Relaxed point defects in Ba4Sn3O10 (Cmce)

Each is one defect in a periodic cell, named by the atoms that it adds and removes. Nearby atoms may have rearranged, and its site needn't be the most stable one. Unless it was free, the lattice is the bulk crystal's, which may come from another functional.

F in place of one O atom (Ba24FO59Sn18, charge +1), loosely relaxed in r2SCAN:
102
Lattice="-8.9747 -6.7122 0 8.9747 -6.7122 0 0 0 13.8413" pbc="T T T"
Sn -0.001 -0.008 0.007
O -4.365 -8.198 0.52
O -1.645 -8.238 0.503
O 1.643 -8.238 0.502
O 4.363 -8.198 0.522
O -1.36 -1.507 0.515
O 1.358 -1.507 0.516
Ba -0.001 -10.225 1.368
Ba -3.002 -3.561 1.556
Ba 3 -3.561 1.556
Ba -0.001 -6.284 1.888
O -0.002 -13.014 2.033
Ba -5.994 -6.299 1.958
O -2.94 -6.342 2.038
O 2.937 -6.342 2.038
Ba 5.99 -6.299 1.957
Sn -3.006 -8.553 2.14
Sn 3.002 -8.554 2.14
Sn -0.002 -1.84 2.132
O -3.079 -10.516 2.238
O 3.076 -10.517 2.239
O -0.001 -3.805 2.261
O 1.463 -8.436 3.45
O -1.473 -8.437 3.455
O -4.472 -8.233 3.485
O 4.464 -8.233 3.489
O -1.485 -1.561 3.47
O 1.478 -1.561 3.473
O -3.039 -3.776 4.7
O 3.035 -3.775 4.701
F -0.005 -10.484 4.84
Sn -5.989 -8.517 4.778
Sn 5.986 -8.519 4.777
Sn -0.002 -8.407 4.762
Ba -0.001 -13.091 4.934
O -6.005 -6.286 4.894
Ba -3.017 -6.286 4.948
O -0.002 -6.284 4.883
Ba 3.014 -6.285 4.948
O 6.002 -6.287 4.894
Ba -0.001 -3.554 5.341
Ba -3.086 -10.244 5.363
Ba 3.082 -10.244 5.365
O -4.637 -8.188 6.413
O -1.349 -8.213 6.366
O 1.348 -8.213 6.364
O 4.634 -8.188 6.414
O -1.614 -1.477 6.392
O 1.611 -1.476 6.394
Sn -5.998 -6.695 6.921
Sn -0.001 -6.709 6.945
Sn 5.996 -6.695 6.922
O -1.627 -11.902 7.427
O 1.627 -11.899 7.427
O -4.625 -5.201 7.429
O -1.359 -5.219 7.439
O 1.357 -5.219 7.438
O 4.624 -5.201 7.429
Ba -2.986 -3.147 8.526
Ba 2.986 -3.147 8.526
Ba -0.001 -9.875 8.551
O -5.995 -7.108 8.942
Ba -3.011 -7.111 8.894
O 0 -7.139 8.948
Ba 3.009 -7.111 8.895
O 5.993 -7.108 8.942
Ba 0 -0.401 8.889
Sn -5.983 -4.88 9.059
Sn 0 -4.875 9.066
Sn 5.981 -4.881 9.059
O -2.997 -9.624 9.175
O 2.997 -9.623 9.176
O -0.001 -2.911 9.179
O -1.492 -11.856 10.373
O 1.491 -11.856 10.375
O -4.491 -5.154 10.386
O -1.495 -5.163 10.38
O 1.495 -5.164 10.379
O 4.49 -5.154 10.386
O -2.987 -2.926 11.595
O 2.986 -2.926 11.596
Sn -0.001 -11.618 11.701
O -0.001 -9.646 11.655
Sn -2.988 -4.895 11.706
Sn 2.987 -4.896 11.706
O -2.994 -7.123 11.813
Ba 0 -7.123 11.847
O 2.994 -7.123 11.813
O -0.001 -0.404 11.819
Ba -5.985 -7.123 11.877
Ba 5.983 -7.122 11.877
Ba -3.011 -9.874 12.226
Ba 3.008 -9.873 12.226
Ba 0 -3.157 12.252
O -1.364 -11.933 13.331
O 1.361 -11.932 13.332
O -4.341 -5.216 13.339
O -1.622 -5.23 13.336
O 1.62 -5.231 13.335
O 4.34 -5.216 13.34
Sn -2.991 -6.724 13.839
Sn 2.99 -6.724 13.839

F in place of one O atom (Ba24FO59Sn18, charge -1), loosely relaxed in r2SCAN:
102
Lattice="-8.9747 -6.7122 0 8.9747 -6.7122 0 0 0 13.8413" pbc="T T T"
Sn -2.987 -6.724 0.049
Sn 2.961 -6.594 0.034
O 1.596 -8.094 0.501
O 4.384 -8.001 0.505
O -1.347 -1.581 0.472
O 1.383 -1.455 0.536
O -4.327 -8.228 0.573
O -1.615 -8.198 0.576
Ba 0.029 -10.252 1.424
Ba -3.014 -3.521 1.518
O 3.207 -10.354 1.584
Ba 2.96 -3.493 1.623
O -0.132 -13.06 1.987
Ba 5.982 -6.279 1.98
Sn 2.954 -8.487 2.127
O -2.996 -6.285 2.068
O 2.921 -6.254 2.081
Ba -6.032 -6.165 2.054
Sn -0.009 -1.812 2.149
Sn -2.964 -8.533 2.213
Ba -0.018 -6.321 2.186
O -2.917 -10.504 2.336
O 0.104 -3.768 2.29
O 1.44 -8.421 3.464
O -4.496 -8.3 3.504
O 4.434 -8.265 3.463
O -1.533 -1.591 3.455
O 1.457 -1.44 3.502
F 1.435 -11.293 3.552
O -1.486 -8.24 3.559
O -3.131 -3.766 4.716
O 2.947 -3.743 4.723
Sn -6.019 -8.482 4.812
Sn 5.947 -8.509 4.777
Ba 0.009 -12.957 4.925
Sn -0.064 -9.085 4.858
Ba 2.866 -6.306 4.936
O 5.99 -6.28 4.884
O 0.004 -6.034 4.885
O -5.866 -6.338 4.97
Ba -2.954 -6.3 4.98
Ba -3.214 -10.235 5.42
Ba -0.003 -3.49 5.383
Ba 3.091 -10.256 5.507
O 1.33 -8.207 6.379
O 4.588 -8.14 6.405
O -1.673 -1.487 6.408
O 1.57 -1.42 6.428
O -4.682 -8.265 6.514
O -1.441 -8.165 6.459
Sn -0.03 -6.715 6.787
Sn 5.969 -6.685 6.913
Sn -5.989 -6.713 6.981
O -1.633 -11.908 7.422
O 1.627 -11.897 7.43
O -1.39 -5.206 7.427
O 1.353 -5.223 7.425
O 4.616 -5.18 7.445
O -4.614 -5.237 7.495
Ba -0.027 -9.814 8.536
Ba -2.979 -3.155 8.516
Ba 2.935 -3.156 8.544
Ba -2.968 -7.131 8.873
O -0.011 -7.112 8.892
Ba 2.955 -7.104 8.878
O 5.974 -7.104 8.938
Ba -0.014 -0.414 8.889
O 3.02 -9.614 9.029
O -6.05 -7.1 8.997
Sn -0.021 -4.937 9.023
Sn -5.993 -4.86 9.093
Sn 5.982 -4.885 9.068
O -0.036 -2.95 9.144
O -2.945 -9.633 9.212
O -1.496 -11.896 10.377
O 1.465 -11.793 10.384
O -4.503 -5.17 10.403
O -1.504 -5.157 10.392
O 1.474 -5.156 10.369
O 4.485 -5.15 10.384
O 2.978 -2.883 11.469
Sn -0.023 -11.601 11.71
O -0.093 -9.632 11.71
Sn -3.003 -4.924 11.716
Sn 2.973 -4.847 11.683
O -3.014 -2.944 11.658
O 0.014 -0.417 11.797
Ba -5.995 -7.11 11.891
O -2.979 -7.139 11.851
Ba 0.012 -7.106 11.933
O 2.981 -7.054 11.851
Ba 5.915 -7.125 11.893
Ba -0.044 -3.171 12.221
Ba -2.994 -9.85 12.258
Ba 3.032 -9.878 12.58
O -1.407 -11.978 13.309
O 1.314 -11.934 13.338
O -4.357 -5.268 13.329
O -1.647 -5.216 13.345
O 1.615 -5.114 13.309
O 4.313 -5.092 13.343
Sn -0.033 -0.039 13.821

F in place of one O atom (Ba24FO59Sn18, atomic moments summing to 0.8 μB), loosely relaxed in r2SCAN:
102
Lattice="-8.9747 -6.7122 0 8.9747 -6.7122 0 0 0 13.8413" pbc="T T T"
Sn -2.988 -6.712 0.012
Sn 2.981 -6.71 0.009
O -4.363 -8.188 0.524
O -1.637 -8.22 0.522
O 1.632 -8.219 0.52
O 4.355 -8.186 0.524
O -1.365 -1.538 0.493
O 1.36 -1.537 0.495
Ba -0.001 -10.25 1.375
Ba -3.017 -3.563 1.575
Ba 3.009 -3.564 1.575
O -0.006 -13.075 2
Ba -6.004 -6.289 1.964
O -2.959 -6.308 2.037
Ba -0.002 -6.332 2.016
O 2.954 -6.307 2.035
Ba 5.997 -6.29 1.965
Sn -3.005 -8.535 2.149
Sn -0.004 -1.859 2.118
O -3.101 -10.5 2.246
O 3.093 -10.498 2.24
Sn 2.996 -8.533 2.15
O -0.002 -3.822 2.281
O -1.522 -8.335 3.503
O 1.514 -8.325 3.503
O -4.499 -8.216 3.471
O 4.491 -8.215 3.471
O -1.489 -1.583 3.463
O 1.48 -1.579 3.465
F 0.038 -10.795 3.887
O -3.055 -3.779 4.69
O 3.044 -3.776 4.693
Sn -0.004 -8.614 4.834
Sn -5.994 -8.519 4.785
Sn 5.985 -8.522 4.783
Ba -0.004 -13.111 4.917
O -6.024 -6.287 4.894
O -0.006 -6.333 4.902
O 6.02 -6.288 4.895
Ba -2.984 -6.301 4.963
Ba 2.976 -6.3 4.963
Ba -3.091 -10.246 5.344
Ba 3.079 -10.248 5.336
Ba -0.003 -3.575 5.35
O -4.642 -8.181 6.412
O 4.635 -8.18 6.411
O -1.621 -1.491 6.402
O 1.612 -1.487 6.403
O -1.447 -8.121 6.549
O 1.437 -8.122 6.546
Sn -6.006 -6.689 6.918
Sn -0.005 -6.693 6.937
Sn 6.001 -6.69 6.919
O -1.623 -11.882 7.42
O 1.619 -11.881 7.422
O -4.637 -5.196 7.436
O -1.354 -5.161 7.444
O 1.346 -5.163 7.443
O 4.631 -5.197 7.436
Ba -2.99 -3.139 8.53
Ba 2.983 -3.138 8.528
Ba -0.003 -9.815 8.566
O -6.018 -7.097 8.937
Ba -2.988 -7.113 8.874
Ba 2.982 -7.114 8.874
O 6.012 -7.099 8.938
Ba -0.002 -0.391 8.901
O -0.003 -7.07 8.984
Sn -5.99 -4.873 9.064
Sn -0.003 -4.86 9.073
Sn 5.985 -4.876 9.062
O -3.009 -9.622 9.225
O 3.008 -9.62 9.227
O -0.002 -2.892 9.239
O -1.494 -11.854 10.384
O 1.491 -11.852 10.388
O -4.499 -5.179 10.387
O 4.495 -5.178 10.387
O -1.504 -5.129 10.393
O 1.502 -5.128 10.39
O -3.044 -2.92 11.592
O 3.04 -2.92 11.589
Sn -0.003 -11.609 11.708
O -0.005 -9.637 11.655
Sn -3.004 -4.89 11.708
Sn 2.999 -4.89 11.708
O -2.985 -7.119 11.828
O 2.981 -7.119 11.826
O -0.002 -0.411 11.805
Ba -5.98 -7.124 11.876
Ba 0 -7.107 11.865
Ba 5.975 -7.125 11.875
Ba -3.009 -9.859 12.24
Ba 3.006 -9.86 12.24
Ba -0.004 -3.169 12.252
O -1.366 -11.95 13.329
O 1.359 -11.949 13.331
O -4.356 -5.221 13.336
O -1.637 -5.211 13.329
O 1.632 -5.207 13.328
O 4.353 -5.221 13.335
Sn -0.003 -0.036 13.829

One O vacancy (Ba24O59Sn18, charge +2), loosely relaxed in r2SCAN:
101
Lattice="-8.9747 -6.7122 0 8.9747 -6.7122 0 0 0 13.8413" pbc="T T T"
Sn -2.978 -6.747 0.025
Sn 2.978 -6.748 0.025
Sn 0 -0.017 0.003
O -1.678 -8.301 0.523
O 1.678 -8.303 0.523
O -1.355 -1.499 0.523
O 1.355 -1.498 0.526
O -4.402 -8.138 0.555
O 4.402 -8.139 0.559
Ba -0.002 -10.219 1.235
Ba -2.977 -3.549 1.507
Ba 2.977 -3.55 1.507
Ba 0 -6.179 1.759
O -0.002 -12.984 2.033
Ba -5.981 -6.276 1.958
Ba 5.979 -6.276 1.957
O -3.364 -10.519 2.13
O 3.365 -10.52 2.134
O -2.814 -6.417 2.099
O 2.812 -6.418 2.099
Sn -0.002 -1.806 2.145
Sn -3.027 -8.591 2.164
Sn 3.025 -8.592 2.166
O -0.001 -3.767 2.316
O -1.441 -8.985 3.469
O 1.433 -8.989 3.466
O -1.48 -1.497 3.482
O 1.469 -1.498 3.49
O -4.413 -8.174 3.573
O 4.403 -8.175 3.582
Sn -0.002 -8.345 4.646
O 0.001 -6.311 4.739
Sn -6 -8.453 4.79
Sn 5.997 -8.453 4.79
O -3.001 -3.709 4.782
O 3.002 -3.709 4.78
Ba -0.001 -13.039 4.916
O -6.013 -6.227 4.9
O 6.011 -6.227 4.901
Ba -3.052 -6.204 4.984
Ba 3.05 -6.203 4.988
Ba -0.001 -3.518 5.335
Ba -3.186 -10.188 5.455
Ba 3.185 -10.189 5.454
O -1.338 -8.236 6.26
O 1.333 -8.241 6.26
O -1.574 -1.401 6.385
O 1.575 -1.401 6.388
O -4.665 -8.131 6.452
O 4.666 -8.131 6.456
Sn -0.001 -6.757 6.902
Sn -6.03 -6.646 6.93
Sn 6.031 -6.646 6.931
O -1.619 -11.825 7.411
O 1.62 -11.826 7.413
O -1.355 -5.272 7.375
O 1.357 -5.275 7.374
O -4.618 -5.19 7.452
O 4.617 -5.189 7.453
Ba -2.96 -3.125 8.52
Ba 2.961 -3.124 8.521
Ba 0.001 -9.888 8.623
O 0 -7.17 8.904
Ba -3.043 -7.102 8.905
Ba 3.045 -7.102 8.906
Ba 0.001 -0.397 8.885
O -6.038 -7.066 8.95
O 6.039 -7.066 8.95
Sn 0.001 -4.915 9.024
Sn -5.969 -4.856 9.078
Sn 5.97 -4.856 9.078
O 0.003 -2.945 9.107
O -3.043 -9.601 9.166
O 3.043 -9.601 9.165
O -1.499 -5.187 10.34
O 1.503 -5.188 10.339
O -1.476 -11.789 10.362
O 1.48 -11.788 10.366
O -4.498 -5.155 10.423
O 4.501 -5.155 10.426
O -2.921 -2.952 11.622
O 2.923 -2.953 11.623
Sn 0.001 -11.625 11.708
Sn -2.962 -4.925 11.713
Sn 2.964 -4.926 11.714
O -0.001 -9.655 11.758
O -2.981 -7.137 11.83
Ba 0 -7.142 11.807
O 2.983 -7.138 11.83
O 0.002 -0.402 11.8
Ba -5.972 -7.136 11.894
Ba 5.974 -7.137 11.894
Ba 0.001 -3.147 12.211
Ba -3.027 -9.893 12.266
Ba 3.027 -9.894 12.266
O -1.378 -11.966 13.32
O 1.377 -11.965 13.322
O -1.579 -5.28 13.346
O 1.579 -5.281 13.346
O -4.293 -5.22 13.36
O 4.293 -5.221 13.362

One O vacancy (Ba24O59Sn18, charge +1, atomic moments summing to 0.6 μB), loosely relaxed in r2SCAN:
101
Lattice="-8.9747 -6.7122 0 8.9747 -6.7122 0 0 0 13.8413" pbc="T T T"
Sn -2.981 -6.715 0.002
Sn 2.981 -6.716 0.002
Sn 0 -0.015 0.018
O -4.376 -8.169 0.521
O -1.656 -8.243 0.501
O 1.656 -8.243 0.5
O 4.375 -8.17 0.521
O -1.353 -1.519 0.53
O 1.352 -1.519 0.529
Ba 0 -10.196 1.245
Ba -3.006 -3.574 1.553
Ba 3.006 -3.573 1.552
O -0.001 -12.979 2.029
Ba -5.996 -6.289 1.956
O -2.923 -6.341 2.044
Ba 0 -6.329 1.985
O 2.923 -6.34 2.044
Ba 5.995 -6.288 1.956
Sn -3.024 -8.554 2.144
Sn 3.024 -8.554 2.143
Sn 0 -1.866 2.138
O -3.188 -10.511 2.207
O 3.185 -10.51 2.208
O 0 -3.825 2.32
O -1.485 -8.479 3.45
O 1.487 -8.474 3.451
O -4.484 -8.208 3.499
O 4.486 -8.208 3.497
O -1.462 -1.526 3.477
O 1.463 -1.525 3.476
O -3.011 -3.756 4.735
O 3.01 -3.756 4.736
Sn 0 -8.641 4.806
Sn -6.013 -8.493 4.778
Sn 6.013 -8.494 4.778
Ba 0 -13.03 4.897
O -0.001 -6.433 4.868
O -6.027 -6.256 4.89
O 6.027 -6.255 4.89
Ba -2.981 -6.295 4.953
Ba 2.98 -6.295 4.953
Ba -3.172 -10.227 5.404
Ba 3.172 -10.228 5.405
Ba 0 -3.577 5.384
O -4.657 -8.162 6.415
O -1.381 -8.249 6.44
O 1.381 -8.248 6.44
O 4.656 -8.162 6.414
O -1.582 -1.437 6.379
O 1.581 -1.437 6.379
Sn 0 -6.755 6.92
Sn -6.016 -6.669 6.913
Sn 6.015 -6.669 6.913
O -1.62 -11.864 7.42
O 1.62 -11.864 7.421
O -4.63 -5.19 7.435
O -1.356 -5.244 7.401
O 1.355 -5.243 7.401
O 4.629 -5.19 7.435
Ba -2.964 -3.139 8.538
Ba 2.963 -3.138 8.538
Ba 0 -9.868 8.576
O -6.025 -7.09 8.932
Ba -3.012 -7.11 8.883
O 0 -7.13 8.95
Ba 3.012 -7.11 8.882
O 6.024 -7.09 8.932
Ba 0 -0.4 8.881
Sn -0.001 -4.902 9.035
Sn -5.979 -4.869 9.067
Sn 5.979 -4.87 9.067
O -0.001 -2.929 9.109
O -3.022 -9.616 9.203
O 3.022 -9.615 9.203
O -1.485 -11.834 10.375
O 1.485 -11.833 10.375
O -4.497 -5.173 10.395
O 4.497 -5.173 10.395
O -1.504 -5.147 10.352
O 1.504 -5.147 10.351
O -2.982 -2.925 11.572
O 2.982 -2.925 11.572
Sn 0 -11.634 11.709
Sn -2.983 -4.897 11.698
Sn 2.983 -4.897 11.698
O 0 -9.659 11.764
O -2.983 -7.122 11.816
Ba -0.001 -7.115 11.846
O 2.982 -7.122 11.815
O 0 -0.413 11.822
Ba -5.974 -7.123 11.882
Ba 5.973 -7.123 11.882
Ba -3.02 -9.866 12.224
Ba 3.02 -9.866 12.223
Ba 0 -3.165 12.245
O -1.373 -11.953 13.33
O 1.372 -11.953 13.33
O -4.33 -5.208 13.336
O -1.615 -5.225 13.317
O 1.615 -5.225 13.317
O 4.329 -5.208 13.335

One Ba vacancy (Ba23O60Sn18, charge -2), loosely relaxed in r2SCAN:
101
Lattice="-8.9747 -6.7122 0 8.9747 -6.7122 0 0 0 13.8413" pbc="T T T"
Sn -3.017 -6.683 0.021
Sn 3.019 -6.685 0.026
O -4.381 -8.174 0.521
O -1.684 -8.18 0.511
O 1.685 -8.182 0.511
O 4.384 -8.174 0.523
O -1.353 -1.531 0.465
O 1.356 -1.529 0.465
Ba -2.986 -3.542 1.612
Ba 2.988 -3.541 1.614
Ba -6.052 -6.237 1.938
Ba 6.056 -6.238 1.936
O 0.001 -13.131 2.026
Ba 0.002 -6.409 1.952
O -2.956 -6.274 2.038
O 2.956 -6.273 2.042
Sn -2.972 -8.573 2.135
Sn 2.975 -8.573 2.134
Sn 0.001 -1.857 2.095
O -3.318 -10.499 2.332
O 3.322 -10.498 2.33
O 0.002 -3.83 2.256
O -4.506 -8.147 3.429
O 4.506 -8.145 3.43
O -1.491 -1.601 3.445
O 1.492 -1.595 3.446
O -1.581 -8.316 3.568
O 1.587 -8.324 3.571
O -3.017 -3.762 4.697
O 3.009 -3.763 4.694
Sn -5.971 -8.506 4.754
Sn 0.001 -8.545 4.781
Sn 5.973 -8.505 4.754
Ba 0.001 -12.986 4.872
O -6.028 -6.269 4.896
Ba -3.011 -6.282 4.907
O 0.004 -6.293 4.853
Ba 3.011 -6.282 4.908
O 6.031 -6.27 4.895
O -0.007 -10.469 5.134
Ba 0.004 -3.527 5.272
Ba -2.99 -10.241 5.351
Ba 2.998 -10.242 5.35
O -4.616 -8.181 6.384
O 4.618 -8.179 6.385
O -1.376 -8.129 6.423
O 1.377 -8.133 6.424
O -1.624 -1.487 6.384
O 1.626 -1.486 6.384
Sn -5.993 -6.709 6.914
Sn 0.002 -6.66 6.893
Sn 5.995 -6.708 6.914
O 1.639 -11.934 7.45
O -4.62 -5.223 7.429
O -1.354 -5.167 7.421
O 1.36 -5.168 7.423
O 4.624 -5.221 7.429
O -1.636 -11.934 7.45
Ba 0.003 -9.89 8.305
Ba -2.994 -3.16 8.491
Ba 2.997 -3.159 8.493
O -5.981 -7.145 8.93
Ba -2.973 -7.127 8.868
O 0.001 -7.096 8.919
Ba 2.976 -7.128 8.869
O 5.981 -7.145 8.929
Ba 0.001 -0.408 8.901
O -3.019 -9.635 9.12
O 3.023 -9.636 9.119
Sn -5.979 -4.892 9.064
Sn 0.002 -4.885 9.065
Sn 5.983 -4.891 9.064
O 0.003 -2.918 9.201
O -1.491 -11.889 10.357
O 1.493 -11.886 10.355
O -4.476 -5.194 10.356
O -1.5 -5.19 10.37
O 1.501 -5.192 10.371
O 4.479 -5.192 10.356
O 0 -9.642 11.55
O -2.987 -2.934 11.521
O 2.987 -2.934 11.521
Sn 0.001 -11.612 11.686
Sn -2.997 -4.897 11.692
Sn 3 -4.897 11.691
O -3.001 -7.116 11.829
O 3.005 -7.115 11.832
O 0.004 -0.439 11.787
Ba -5.976 -7.146 11.867
Ba 0.001 -7.139 11.892
Ba 5.982 -7.145 11.867
Ba 0.003 -3.147 12.277
Ba -2.906 -9.873 12.386
Ba 2.909 -9.874 12.388
O -1.402 -12.008 13.242
O 1.404 -12.009 13.242
O -4.368 -5.188 13.318
O -1.641 -5.201 13.311
O 1.645 -5.202 13.312
O 4.369 -5.189 13.32
Sn 0 -13.398 13.838

One Ba vacancy (Ba23O60Sn18, charge -1, atomic moments summing to 0.9 μB), loosely relaxed in r2SCAN:
101
Lattice="-8.9747 -6.7122 0 8.9747 -6.7122 0 0 0 13.8413" pbc="T T T"
Sn 0.001 -13.388 0.006
Sn -3.024 -6.687 0.014
Sn 3.027 -6.686 0.016
O -4.377 -8.183 0.525
O -1.678 -8.174 0.504
O 1.68 -8.174 0.504
O 4.38 -8.181 0.526
O -1.356 -1.513 0.468
O 1.359 -1.513 0.469
Ba -2.965 -3.538 1.586
Ba 2.968 -3.539 1.588
Ba -6.055 -6.249 1.938
Ba 6.057 -6.246 1.94
O 0 -13.12 2.035
Ba 0.002 -6.392 1.955
O -2.979 -6.293 2.046
O 2.98 -6.292 2.047
Sn -2.952 -8.556 2.125
Sn 2.954 -8.555 2.125
Sn 0.002 -1.847 2.097
O 0.003 -3.821 2.242
O -3.326 -10.486 2.344
O 3.327 -10.487 2.339
O -4.503 -8.2 3.423
O 4.505 -8.203 3.423
O -1.496 -1.59 3.439
O 1.498 -1.587 3.439
O -1.581 -8.319 3.568
O 1.585 -8.322 3.571
O -3.005 -3.772 4.678
O 3 -3.771 4.678
Sn -5.985 -8.517 4.761
Sn 0.001 -8.542 4.785
Sn 5.988 -8.517 4.762
Ba 0 -12.981 4.886
O -6.004 -6.287 4.88
Ba -3.003 -6.285 4.934
O 0.002 -6.301 4.855
Ba 3.007 -6.284 4.934
O 6.008 -6.288 4.881
O -0.005 -10.464 5.147
Ba 0.003 -3.536 5.288
Ba -2.981 -10.239 5.396
Ba 2.985 -10.238 5.397
O -4.622 -8.195 6.379
O 4.623 -8.196 6.379
O -1.376 -8.128 6.429
O 1.378 -8.131 6.429
O -1.623 -1.485 6.385
O 1.624 -1.482 6.384
Sn -5.985 -6.712 6.913
Sn 0.002 -6.659 6.9
Sn 5.987 -6.713 6.914
O -1.641 -11.939 7.438
O 1.643 -11.938 7.437
O -4.613 -5.229 7.424
O -1.354 -5.162 7.422
O 1.358 -5.163 7.424
O 4.617 -5.228 7.424
Ba 0.001 -9.891 8.29
Ba -2.995 -3.16 8.51
Ba 3 -3.16 8.509
O -5.977 -7.138 8.93
Ba -2.965 -7.127 8.874
O 0.002 -7.09 8.926
Ba 2.97 -7.126 8.875
O 5.979 -7.139 8.93
Ba 0 -0.412 8.891
O -3.023 -9.639 9.104
O 3.024 -9.639 9.104
Sn -5.977 -4.895 9.058
Sn 0.002 -4.883 9.067
Sn 5.98 -4.894 9.058
O 0.004 -2.916 9.213
O -1.494 -11.882 10.356
O 1.496 -11.886 10.355
O -4.477 -5.182 10.359
O -1.497 -5.182 10.379
O 1.5 -5.182 10.38
O 4.48 -5.18 10.36
O -2.986 -2.93 11.537
O 2.986 -2.929 11.536
O 0.005 -9.641 11.555
Sn 0.001 -11.611 11.68
Sn -2.999 -4.893 11.693
Sn 3.001 -4.893 11.693
O -3.005 -7.113 11.827
O 3.009 -7.112 11.828
O 0.002 -0.425 11.794
Ba -5.979 -7.14 11.859
Ba 0.002 -7.136 11.888
Ba 5.982 -7.14 11.857
Ba -2.91 -9.873 12.334
Ba 2.913 -9.872 12.338
Ba 0.001 -3.146 12.254
O -1.401 -11.999 13.245
O 1.404 -12 13.246
O -4.374 -5.189 13.323
O -1.648 -5.204 13.321
O 1.651 -5.203 13.322
O 4.375 -5.188 13.324

One Sn vacancy (Ba24O60Sn17, charge -4), loosely relaxed in r2SCAN:
101
Lattice="-8.9747 -6.7122 0 8.9747 -6.7122 0 0 0 13.8413" pbc="T T T"
Sn 2.989 -6.712 0
O -4.328 -8.212 0.521
O -1.613 -8.2 0.516
O 1.611 -8.202 0.516
O 4.327 -8.211 0.522
O -1.516 -1.673 0.495
O 1.513 -1.673 0.495
Ba -0.003 -10.468 1.334
Ba -2.951 -3.532 1.629
Ba 2.949 -3.533 1.63
Ba -6.181 -6.283 1.789
Ba 6.18 -6.282 1.789
Ba 0 -6.254 1.942
Sn -0.001 -1.615 1.872
O -2.941 -6.302 2.02
O 2.938 -6.302 2.022
Sn -2.964 -8.536 2.139
Sn 2.963 -8.536 2.14
O -0.001 -12.991 2.233
O -0.001 -3.688 2.204
O -2.968 -10.497 2.329
O 2.968 -10.497 2.329
O -1.492 -1.609 3.43
O 1.489 -1.608 3.429
O -4.464 -8.231 3.457
O -1.518 -8.214 3.504
O 1.515 -8.217 3.505
O 4.461 -8.231 3.459
Sn -5.984 -8.501 4.739
Sn 5.982 -8.501 4.74
O -3.033 -3.772 4.675
O 3.031 -3.773 4.676
O -0.003 -10.494 4.751
Sn -0.002 -8.531 4.775
Ba -0.002 -13.037 4.882
O -5.994 -6.272 4.903
Ba -3.011 -6.29 4.94
O -0.001 -6.252 4.891
Ba 3.009 -6.291 4.94
O 5.991 -6.272 4.903
Ba -0.001 -3.484 5.077
Ba -2.969 -10.258 5.339
Ba 2.968 -10.257 5.34
O -4.62 -8.188 6.385
O -1.375 -8.175 6.383
O 1.371 -8.176 6.384
O 4.617 -8.189 6.386
O -1.641 -1.5 6.375
O 1.639 -1.499 6.374
Sn -6 -6.711 6.92
Sn -0.002 -6.712 6.919
Sn 5.998 -6.712 6.92
O -1.641 -11.924 7.463
O 1.637 -11.925 7.464
O -4.618 -5.235 7.452
O -1.374 -5.247 7.455
O 1.372 -5.249 7.456
O 4.615 -5.237 7.453
Ba -2.97 -3.168 8.502
Ba 2.967 -3.167 8.502
Ba -0.001 -9.94 8.762
O -5.995 -7.153 8.935
O -0.003 -7.171 8.946
O 5.991 -7.153 8.936
Ba -3.011 -7.134 8.898
Ba 3.007 -7.135 8.899
Ba -0.003 -0.387 8.959
Sn -5.984 -4.925 9.097
Sn -0.001 -4.892 9.064
Sn 5.981 -4.924 9.097
O 0.002 -2.929 9.09
O -3.037 -9.653 9.159
O 3.031 -9.653 9.16
O -1.518 -5.208 10.335
O 1.515 -5.212 10.335
O -1.492 -11.814 10.407
O 1.49 -11.817 10.408
O -4.462 -5.193 10.378
O 4.461 -5.193 10.38
O -2.971 -2.928 11.511
O 2.966 -2.928 11.51
O 0 -9.736 11.633
O -0.001 -0.433 11.608
Sn -2.965 -4.889 11.699
Sn 2.962 -4.889 11.699
O -2.94 -7.123 11.818
O 2.94 -7.122 11.819
Ba -0.001 -7.171 11.894
Sn -0.002 -11.808 11.965
Ba 6.182 -7.143 12.047
Ba -6.184 -7.143 12.05
Ba -2.952 -9.892 12.206
Ba 2.949 -9.892 12.206
Ba -0.003 -2.956 12.502
O -1.516 -11.75 13.343
O 1.512 -11.75 13.343
O -4.33 -5.214 13.316
O -1.613 -5.224 13.322
O 1.61 -5.225 13.322
O 4.326 -5.213 13.317
Sn -2.991 -6.712 13.839
